Relaxed point defects in Bi2WO6 (Aea2)

Each is one defect in a periodic cell, named by the atoms that it adds and removes. Nearby atoms may have rearranged, and its site needn't be the most stable one. Unless it was free, the lattice is the bulk crystal's, which may come from another functional.

One O vacancy (Bi16O47W8, charge +2), loosely relaxed in r2SCAN:
71
Lattice="5.4975 8.2774 2.7588 -5.4975 8.2774 2.7588 0 0 11.0352" pbc="T T T"
O 1.509 4.062 1.366
O 0.517 1.722 2.163
O -2.223 6.487 2.204
Bi -0.325 5.521 2.716
O -4.094 7.867 3.692
O 1.412 7.964 3.741
O -1.443 8.649 3.746
O 4.098 8.616 3.733
O -1.366 4.129 3.977
O -0.433 6.52 4.912
O 0.411 10.077 4.939
W 0.023 8.281 5.341
Bi -2.611 10.946 5.304
Bi 2.595 11.162 5.538
Bi -2.614 5.401 5.58
Bi 2.922 5.492 5.62
Bi -0.198 13.669 5.565
Bi 0.059 2.712 5.744
O -4.154 7.858 6.457
O 1.352 7.945 6.498
O -1.331 8.643 6.477
O 4.181 8.635 6.491
O 1.45 4.111 6.645
O -1.652 12.391 6.652
O 1.277 12.424 6.745
O -1.327 4.089 6.783
O -3.245 10.068 7.568
O 0.392 1.812 7.728
O -2.306 6.521 7.708
O 3.179 6.498 7.666
O 2.319 10.064 7.724
O -0.486 14.736 7.699
W -2.763 8.318 8.063
W 2.758 8.294 8.103
W 0.001 16.537 8.092
Bi -0.148 5.439 8.338
Bi 0.139 11.126 8.339
O -4.101 7.993 9.228
O 4.129 8.639 9.233
O -1.432 8.689 9.219
O 1.448 7.941 9.267
O -1.459 4.15 9.508
O 1.307 4.161 9.538
O -1.294 12.442 9.497
O 1.442 12.425 9.519
O -0.444 6.533 10.424
O 0.431 10.075 10.435
W -0.02 8.303 10.853
Bi -2.662 5.4 10.992
Bi -0.1 13.688 11.048
Bi 0.135 2.865 11.115
Bi 2.866 5.378 11.086
Bi 2.641 11.138 11.059
Bi -2.864 11.185 11.071
O -4.111 7.933 11.989
O 1.305 7.963 12.016
O 4.189 8.603 12.024
O -1.361 8.653 12.002
O -1.295 4.185 12.239
O -1.431 12.426 12.249
O 1.325 12.434 12.255
O 3.167 6.505 13.2
O 2.348 10.067 13.221
O -0.428 14.771 13.241
O -3.19 10.071 13.271
W -2.76 8.296 13.607
W 2.755 8.279 13.622
W 0.007 16.523 13.628
Bi 0.193 11.118 13.768
O -1.289 12.337 14.989
O 1.462 12.42 14.995

One O vacancy (Bi16O47W8), loosely relaxed in r2SCAN:
71
Lattice="5.4975 8.2774 2.7588 -5.4975 8.2774 2.7588 0 0 11.0352" pbc="T T T"
O -2.376 6.453 2.223
O 3.191 6.485 2.169
Bi -0.156 5.397 2.786
O 1.408 7.903 3.727
O -4.082 8.029 3.74
O -1.391 8.601 3.719
O 4.076 8.601 3.768
O -1.45 4.112 3.993
O 1.283 4.125 3.983
O 0.442 10.045 4.899
O -0.429 6.492 4.962
W 0.007 8.276 5.337
W 5.482 8.26 5.321
Bi -2.633 5.4 5.522
Bi 2.872 5.401 5.527
Bi 2.606 11.126 5.535
Bi -0.13 13.669 5.504
Bi 0.129 2.86 5.565
Bi -2.885 11.112 5.565
O -4.104 8.189 6.434
O 1.359 7.964 6.481
O -1.313 8.662 6.499
O 4.202 8.815 6.459
O -1.316 4.13 6.743
O -1.459 12.398 6.723
O 1.282 12.408 6.726
O 1.446 4.173 6.752
O -2.374 6.528 7.635
O 3.251 6.572 7.61
O -0.372 14.764 7.632
O 0.443 1.79 7.713
O 2.295 10.08 7.728
O -3.092 10.128 7.805
W 0.003 0.004 8.1
W -2.737 8.305 8.099
W 2.767 8.309 8.093
Bi -0.144 5.387 8.318
Bi 0.114 11.146 8.29
O -4.085 7.953 9.237
O 4.11 8.655 9.245
O 1.457 7.901 9.251
O -1.377 8.558 9.252
O -1.477 4.124 9.495
O 1.278 4.112 9.504
O -1.302 12.423 9.494
O 1.442 12.415 9.492
O -0.396 6.461 10.478
O 0.433 10.027 10.453
W 0.009 8.248 10.862
Bi 2.603 11.132 11.047
Bi -0.127 13.689 11.049
Bi 0.148 2.791 11.096
Bi -2.624 5.38 11.071
Bi 2.862 5.379 11.07
Bi -2.884 11.139 11.054
O -4.142 7.934 11.994
O 1.359 7.924 12.007
O -1.329 8.577 12.019
O 4.182 8.627 12.033
O -1.464 12.432 12.242
O 1.285 12.405 12.245
O -1.314 4.094 12.28
O 1.429 4.106 12.287
O 2.313 10.047 13.237
O -3.175 10.065 13.214
O -0.443 14.785 13.215
W -2.741 8.269 13.612
W 2.753 8.263 13.623
Bi 0.122 11.108 13.794
O -1.328 12.359 15.016
O 1.431 12.398 14.989

One O vacancy (Bi16O47W8, charge +1, atomic moments summing to 0.9 μB), loosely relaxed in r2SCAN:
71
Lattice="5.4975 8.2774 2.7588 -5.4975 8.2774 2.7588 0 0 11.0352" pbc="T T T"
O 0.447 1.835 2.221
O -2.319 6.497 2.224
W -0.019 0.052 2.552
Bi -0.138 5.413 2.741
O 1.457 7.882 3.744
O -1.413 8.625 3.749
O -4.096 8 3.757
O 4.061 8.851 3.768
O -1.424 4.074 3.962
O 1.358 4.135 3.984
O -0.439 6.467 4.939
O 0.423 10.042 4.944
W -0.015 8.261 5.338
Bi 0.191 2.826 5.475
Bi -2.597 5.408 5.463
Bi 2.869 5.442 5.53
Bi -2.849 11.185 5.481
Bi -0.101 13.681 5.468
Bi 2.639 11.075 5.566
O 1.356 7.909 6.468
O -4.198 7.971 6.532
O -1.327 8.548 6.536
O 4.137 8.646 6.5
O -1.272 4.091 6.673
O 1.403 4.18 6.74
O -1.411 12.448 6.719
O 1.282 12.42 6.679
O -2.391 6.375 7.588
O -0.487 14.865 7.6
O 0.461 1.761 7.677
O 3.177 6.5 7.742
O 2.311 10.087 7.667
O -3.029 10.002 7.882
W -2.858 8.158 7.977
Bi -0.123 5.322 8.104
W 2.728 8.295 8.092
Bi 0.087 11.223 8.186
O 1.326 8.012 9.192
O -4.152 7.846 9.259
O -1.414 8.114 9.346
O 4.018 8.625 9.302
O 1.455 12.397 9.442
O -1.433 4.177 9.467
O 1.282 4.159 9.466
O -1.296 12.449 9.461
O 0.45 10.076 10.583
W -0.207 8.388 10.679
W -5.459 8.25 10.839
Bi 0.146 2.86 11.041
Bi -2.714 5.331 11.029
Bi 2.812 5.436 10.989
Bi 2.617 11.171 10.964
Bi -2.914 11.103 11.069
Bi -0.16 13.698 11.072
O 0.543 6.937 11.416
O -4.126 7.919 12.022
O -1.4 8.703 12.011
O 4.239 8.615 12.075
O -1.306 4.147 12.213
O 1.464 4.141 12.243
O -1.436 12.373 12.251
O 1.336 12.391 12.279
O 2.004 9.693 12.875
O 3.072 6.53 13.121
O -3.192 10.096 13.219
O -0.453 14.745 13.248
W -2.752 8.282 13.607
W 2.809 8.262 13.649
Bi 0.027 11.137 13.785
O -1.345 12.414 15.02
O 1.424 12.401 14.969

N in place of one O atom (Bi16NO47W8, charge +1), loosely relaxed in r2SCAN:
72
Lattice="5.4975 8.2774 2.7588 -5.4975 8.2774 2.7588 0 0 11.0352" pbc="T T T"
O 0.452 1.806 2.19
O -2.302 6.488 2.187
O 3.119 6.342 2.309
W 0 0.024 2.566
Bi -0.134 5.386 2.746
O 4.139 8.759 3.629
O -1.332 8.63 3.664
O -4.016 7.966 3.77
O 1.54 7.891 3.879
O -1.424 4.118 3.98
O 1.319 4.132 3.995
O -0.428 6.511 4.94
O 0.446 10.048 4.932
W -0.019 8.292 5.368
Bi 0.147 2.862 5.514
Bi 2.889 5.401 5.541
Bi -2.588 5.478 5.479
Bi -2.864 11.147 5.547
Bi -0.072 13.648 5.52
Bi 2.644 11.105 5.564
O 4.114 8.628 6.429
O -4.214 7.953 6.533
O -1.4 8.644 6.461
O 1.269 7.958 6.576
O -1.291 4.174 6.715
O -1.415 12.413 6.737
O 1.321 12.417 6.703
O 1.408 4.161 6.768
O -2.35 6.485 7.631
O -0.453 14.827 7.614
O 3.165 6.503 7.713
O 2.344 10.085 7.715
O 0.429 1.753 7.752
O -3.165 10.045 7.77
W -2.752 8.247 8.107
W 2.76 8.291 8.116
Bi -0.086 5.357 8.242
Bi 0.114 11.161 8.269
O -1.354 8.493 9.234
O 4.143 8.624 9.223
O -4.049 7.906 9.297
O 1.466 8 9.313
O 1.459 12.474 9.433
O -1.435 4.147 9.475
O 1.337 4.145 9.496
O -1.303 12.413 9.493
O 0.399 10.147 10.419
O -0.121 6.54 10.77
W -0.031 8.366 10.863
Bi 2.612 11.239 10.89
Bi 2.819 5.354 10.965
Bi 0.164 2.819 11.067
Bi -2.611 5.375 11.061
Bi -2.896 11.083 11.052
Bi -0.134 13.701 11.061
O -1.477 8.702 11.939
O -4.193 7.899 12.048
O 4.123 8.509 12.033
O 1.462 4.124 12.249
N 1.36 8.405 12.191
O 1.324 12.408 12.238
O -1.3 4.099 12.259
O -1.454 12.396 12.259
O 1.866 9.63 12.776
O -3.205 10.076 13.229
O -0.424 14.746 13.191
W -2.712 8.282 13.592
W -0.016 16.521 13.637
W 2.789 8.071 13.66
Bi 0.028 11.18 13.794
O -1.324 12.415 15.003
O 1.471 12.384 14.96

N in place of one O atom (Bi16NO47W8, charge +3), loosely relaxed in r2SCAN:
72
Lattice="5.4975 8.2774 2.7588 -5.4975 8.2774 2.7588 0 0 11.0352" pbc="T T T"
O 0.299 2.12 2.153
O -2.343 6.464 2.244
N 1.058 3.25 2.466
W -0.019 0.047 2.551
Bi -0.342 5.386 2.696
O -4.14 8.069 3.726
O 4.167 8.679 3.734
O 1.478 7.955 3.788
O -1.444 8.598 3.763
O -1.479 4.091 3.991
O -0.395 6.447 4.889
O 0.355 10.021 4.984
W 0.058 8.19 5.347
Bi -2.649 5.365 5.526
Bi 2.569 11.109 5.545
Bi -0.112 13.643 5.507
Bi -2.291 10.769 5.639
Bi 2.927 5.514 5.668
Bi 0.074 2.768 5.752
O -4.121 8.212 6.426
O 1.392 7.868 6.504
O -1.279 8.525 6.529
O 4.169 8.726 6.477
O 1.437 4.19 6.662
O -1.34 4.087 6.768
O -1.506 12.434 6.758
O 1.271 12.406 6.768
O 0.403 1.853 7.749
O -2.437 6.504 7.705
O 3.252 6.532 7.679
O -3.011 10.132 7.721
O 2.256 10.05 7.717
O -0.372 14.836 7.892
W -2.747 8.282 8.125
W 2.767 8.314 8.114
Bi -0.159 5.453 8.32
Bi 0.112 11.129 8.37
O -4.147 8.017 9.234
O 4.138 8.728 9.227
O 1.487 7.914 9.296
O -1.417 8.547 9.294
O -1.489 4.169 9.481
O 1.257 4.152 9.487
O 1.434 12.417 9.529
O -1.277 12.47 9.551
O -0.391 6.473 10.486
O 0.414 10.04 10.466
Bi -0.078 2.842 10.812
W 0.015 8.248 10.9
W 5.479 8.281 10.867
Bi -2.698 5.421 11.03
Bi 2.922 5.388 11.1
Bi 2.574 11.123 11.052
Bi -2.857 11.171 11.086
Bi -0.094 13.7 11.066
O -4.154 7.921 11.978
O 4.186 8.679 12.038
O 1.372 7.97 12.05
O -1.316 8.565 12.057
O 1.309 3.897 12.215
O -1.398 4.117 12.189
O -1.442 12.44 12.296
O 1.296 12.412 12.288
O 3.219 6.536 13.206
O -3.164 10.055 13.158
O 2.345 10.083 13.27
O -0.555 14.809 13.265
W -2.762 8.307 13.618
W 2.777 8.292 13.636
Bi 0.146 11.118 13.786
O 1.37 12.45 15.04
O -1.315 12.361 15.071

N in place of one O atom (Bi16NO47W8, atomic moments summing to 0.7 μB), loosely relaxed in r2SCAN:
72
Lattice="5.4975 8.2774 2.7588 -5.4975 8.2774 2.7588 0 0 11.0352" pbc="T T T"
O 0.444 1.786 2.179
O -2.315 6.483 2.168
O 3.148 6.467 2.179
Bi -0.142 5.394 2.767
O -4.036 7.935 3.744
O -1.353 8.617 3.67
O 4.176 8.615 3.682
O 1.488 7.919 3.816
O -1.452 4.126 3.967
O 1.3 4.136 3.971
O -0.431 6.494 4.924
O 0.435 10.053 4.929
W -0.012 8.276 5.334
W 5.484 8.275 5.311
Bi 0.13 2.859 5.525
Bi -2.622 5.422 5.521
Bi 2.876 5.405 5.531
Bi -2.892 11.13 5.531
Bi 2.614 11.135 5.526
Bi -0.136 13.68 5.53
O -1.379 8.621 6.447
O -4.176 7.94 6.479
O 1.298 7.936 6.518
O 4.137 8.609 6.457
O -1.306 4.134 6.727
O 1.431 4.151 6.734
O -1.446 12.404 6.731
O 1.291 12.412 6.715
O 0.441 1.766 7.684
O -2.342 6.477 7.659
O 3.161 6.491 7.691
O -3.196 10.052 7.704
O 2.316 10.059 7.689
O -0.418 14.76 7.685
W -2.767 8.259 8.071
W 2.739 8.276 8.093
Bi -0.123 5.383 8.266
Bi 0.124 11.157 8.271
O -4.082 7.91 9.248
O 1.41 7.945 9.25
O -1.399 8.579 9.184
O 4.093 8.616 9.232
O -1.453 4.143 9.483
O 1.295 4.133 9.483
O -1.308 12.407 9.487
O 1.448 12.427 9.476
O -0.344 6.476 10.549
O 0.432 10.075 10.458
W -0.022 8.296 10.847
Bi 2.877 5.383 11.034
Bi 2.612 11.164 11.034
Bi -0.144 13.689 11.047
Bi 0.132 2.841 11.056
Bi -2.621 5.405 11.059
Bi -2.892 11.123 11.051
O -4.165 7.919 12.008
O -1.429 8.647 11.95
O 4.171 8.608 12.009
N 1.344 8.049 12.066
O -1.306 4.123 12.249
O 1.448 4.135 12.242
O -1.455 12.402 12.243
O 1.296 12.422 12.242
O 2.311 10.043 13.226
O -3.201 10.062 13.22
O -0.439 14.764 13.205
W -2.727 8.276 13.589
W 2.754 8.251 13.626
W -0.002 16.543 13.611
Bi 0.121 11.145 13.805
O -1.303 12.404 15.004
O 1.45 12.424 14.997

N in place of one O atom (Bi16NO47W8, charge +2, atomic moments summing to 0.8 μB), loosely relaxed in r2SCAN:
72
Lattice="5.4975 8.2774 2.7588 -5.4975 8.2774 2.7588 0 0 11.0352" pbc="T T T"
O -2.29 6.514 2.214
O 0.476 1.838 2.268
W -0.027 0.077 2.589
Bi -0.109 5.406 2.787
O -1.359 8.611 3.741
O -4.078 8.011 3.754
O 4.037 8.99 3.78
O 1.518 7.867 3.882
O -1.415 4.119 4.004
O 1.365 4.163 4.016
O -0.384 6.491 5.007
O 0.461 10.046 4.964
W 0.024 8.285 5.402
Bi 0.163 2.857 5.49
Bi -2.566 5.468 5.48
Bi 2.849 5.456 5.53
Bi -2.837 11.176 5.535
Bi -0.081 13.707 5.476
Bi 2.653 11.131 5.581
O -4.181 7.897 6.502
O -1.362 8.622 6.502
O 1.309 7.981 6.624
O 4.177 8.645 6.56
O -1.3 4.126 6.723
O -1.412 12.492 6.738
O 1.317 12.49 6.707
O 1.414 4.175 6.755
O -0.555 14.946 7.538
O 0.489 1.783 7.702
O -2.322 6.475 7.657
O -3.182 10.035 7.716
O 2.37 10.118 7.743
O 3.157 6.552 7.811
W -2.826 8.228 8.016
Bi -0.077 5.318 8.164
W 2.766 8.338 8.18
Bi 0.104 11.293 8.206
O -4.071 7.905 9.241
O -1.408 8.549 9.253
O 4.091 8.659 9.348
O 1.414 8.097 9.382
O -1.423 4.126 9.475
O 1.332 4.161 9.497
O -1.289 12.504 9.473
O 1.469 12.5 9.463
O 0.361 10.262 10.482
O -0.284 6.445 10.597
W -0.159 8.547 10.658
W -5.452 8.296 10.924
Bi 2.647 11.232 10.922
Bi -2.679 5.333 11.047
Bi 2.863 5.387 11.011
Bi 0.166 2.863 11.08
Bi -2.894 11.125 11.066
Bi -0.136 13.696 11.085
N 0.609 6.862 11.495
O -4.034 7.95 11.981
O -1.286 8.694 12.021
O 4.318 8.661 12.178
O -1.286 4.133 12.254
O 1.484 4.149 12.274
O -1.402 12.377 12.269
O 1.35 12.385 12.283
O 1.851 9.397 12.699
O 3.111 6.539 13.175
O -3.115 10.087 13.216
O -0.402 14.803 13.282
W -2.722 8.288 13.647
W 2.796 8.242 13.705
Bi 0.042 11.153 13.804
O -1.293 12.419 15.032
O 1.461 12.38 14.991

N in place of one O atom (Bi40NO119W20, charge -1), relaxed in r2SCAN:
180
Lattice="10.9949 -8.2774 -2.7588 10.9949 8.2774 -2.7588 10.9949 0 11.0352" pbc="T T T"
O 20.579 0.345 -4.548
O 16.071 -1.776 -3.354
O 16.924 1.775 -3.353
W 16.496 0.002 -2.941
W 21.994 0 -2.941
Bi 11.12 -5.398 -2.758
Bi 13.883 -2.866 -2.756
Bi 13.612 2.868 -2.753
Bi 19.119 2.886 -2.759
Bi 19.382 -2.868 -2.745
O 12.331 -0.35 -1.782
O 17.83 -0.343 -1.786
O 23.323 -0.348 -1.78
O 9.654 0.339 -1.79
O 15.154 0.345 -1.791
O 20.65 0.343 -1.796
O 12.409 7.937 -1.785
O 12.442 -4.124 -1.581
O 15.208 -4.116 -1.555
O 15.042 4.133 -1.551
O 17.784 4.143 -1.552
O 9.689 -4.158 -1.544
O 6.939 -4.129 -1.55
O 17.952 -4.139 -1.546
O 6.796 4.142 -1.545
O 9.547 4.134 -1.549
O 12.295 4.139 -1.549
O 11.421 -6.499 -0.585
O 3.18 -1.773 -0.591
O 8.611 -1.77 -0.607
O 14.182 -1.777 -0.581
O 19.678 -1.779 -0.587
O 7.808 1.781 -0.593
O 13.31 1.774 -0.587
O 18.822 1.784 -0.582
O 10.566 6.499 -0.591
O 16.064 6.496 -0.585
W 2.751 0.006 -0.181
W 8.237 -0.004 -0.182
W 13.748 -0.002 -0.178
W 19.256 0.007 -0.18
W 24.741 -0.013 -0.173
Bi 22.125 2.917 -0.072
Bi 13.587 -5.397 0.035
Bi 5.363 -2.866 0.01
Bi 10.947 -2.867 0.038
Bi 16.387 -2.861 0.004
Bi 21.864 -2.861 0.02
Bi 5.626 2.872 0.02
Bi 11.132 2.868 0.012
Bi 16.636 2.861 0.01
Bi 13.883 5.404 0.012
O 15.154 -7.949 0.973
O 12.41 -0.359 0.974
O 23.408 -0.367 0.981
O 6.899 -0.336 0.974
O 17.913 -0.33 0.963
O 4.093 0.342 0.967
O 9.581 0.341 0.969
O 20.585 0.333 0.98
O 26.081 0.327 0.976
O 15.079 0.355 0.974
O 9.526 -4.127 1.207
O 15.112 -4.148 1.22
O 17.823 -4.128 1.207
O 20.556 -4.15 1.21
O 9.701 4.135 1.212
O 12.451 4.139 1.209
O 15.202 4.129 1.209
O 17.947 4.144 1.206
O 20.695 4.163 1.198
N 12.331 -4.084 1.26
O 16.1 -1.767 2.143
O 13.329 -6.517 2.188
O 18.816 -6.498 2.166
O 10.557 -1.774 2.186
O 21.562 -1.794 2.173
O 5.93 1.781 2.182
O 11.434 1.776 2.168
O 16.935 1.777 2.171
O 22.449 1.752 2.219
O 14.177 6.485 2.17
W 5.497 0.001 2.58
W 10.995 0 2.581
W 16.496 -0.007 2.579
W 21.997 -0.005 2.59
W 27.489 -0.004 2.58
Bi 13.807 -2.922 2.688
Bi 16.612 -5.395 2.751
Bi 8.379 -2.856 2.756
Bi 19.382 -2.867 2.762
Bi 24.878 -2.868 2.769
Bi 8.126 2.862 2.769
Bi 13.616 2.86 2.777
Bi 19.12 2.871 2.754
Bi 24.597 2.868 2.75
Bi 16.366 5.405 2.766
O 28.824 -0.35 3.735
O 6.834 -0.344 3.732
O 12.326 -0.349 3.739
O 17.833 -0.348 3.734
O 15.153 0.332 3.73
O 20.649 0.335 3.732
O 26.146 0.336 3.728
O 9.658 0.358 3.727
O 17.903 7.93 3.729
O 23.321 -0.382 3.752
O 15.162 -4.18 3.963
O 12.428 -4.125 4.024
O 17.927 -4.125 3.962
O 20.683 -4.149 3.969
O 23.438 -4.131 3.965
O 12.305 4.145 3.968
O 15.054 4.131 3.969
O 17.805 4.141 3.962
O 20.551 4.131 3.962
O 23.293 4.141 3.989
O 16.925 -6.507 4.937
O 8.685 -1.765 4.926
O 19.673 -1.78 4.936
O 25.182 -1.789 4.936
O 13.308 1.787 4.921
O 18.814 1.778 4.926
O 24.298 1.763 4.941
O 16.069 6.49 4.935
O 21.553 6.507 4.941
O 14.176 -1.77 5.008
W 8.247 0.004 5.339
W 13.741 -0.003 5.346
W 19.241 -0.001 5.337
W 24.737 -0.01 5.341
W 30.238 0.003 5.333
Bi 19.096 -5.4 5.523
Bi 10.879 -2.878 5.511
Bi 16.326 -2.875 5.498
Bi 21.854 -2.87 5.52
Bi 27.357 -2.87 5.525
Bi 11.137 2.865 5.524
Bi 16.634 2.865 5.524
Bi 22.126 2.864 5.522
Bi 27.618 2.876 5.516
Bi 19.383 5.407 5.522
O 20.643 -7.92 6.485
O 23.403 -0.362 6.496
O 12.394 -0.325 6.496
O 17.897 -0.338 6.484
O 28.901 -0.345 6.485
O 20.575 0.346 6.493
O 26.074 0.339 6.491
O 9.58 0.355 6.494
O 15.07 0.385 6.497
O 15.038 -4.146 6.73
O 17.781 -4.13 6.721
O 20.546 -4.148 6.726
O 23.291 -4.132 6.716
O 26.039 -4.145 6.727
O 15.194 4.128 6.727
O 17.944 4.145 6.726
O 20.693 4.132 6.725
O 23.439 4.14 6.733
O 26.184 4.136 6.725
O 18.804 -6.497 7.689
O 24.311 -6.498 7.683
O 16.047 -1.765 7.675
O 21.556 -1.781 7.685
O 11.426 1.788 7.697
O 16.927 1.79 7.686
O 22.429 1.769 7.69
O 19.68 6.503 7.684
W 10.991 0.006 8.099
W 16.479 0.009 8.086
W 21.99 -0.007 8.099
Bi 13.872 -2.87 8.277
Bi 19.385 -2.866 8.3
Bi 13.61 2.867 8.282
Bi 19.1 2.861 8.294
Bi 21.858 5.405 8.283
O 17.809 -0.322 9.244
O 15.14 0.353 9.238
O 12.321 -0.341 9.257
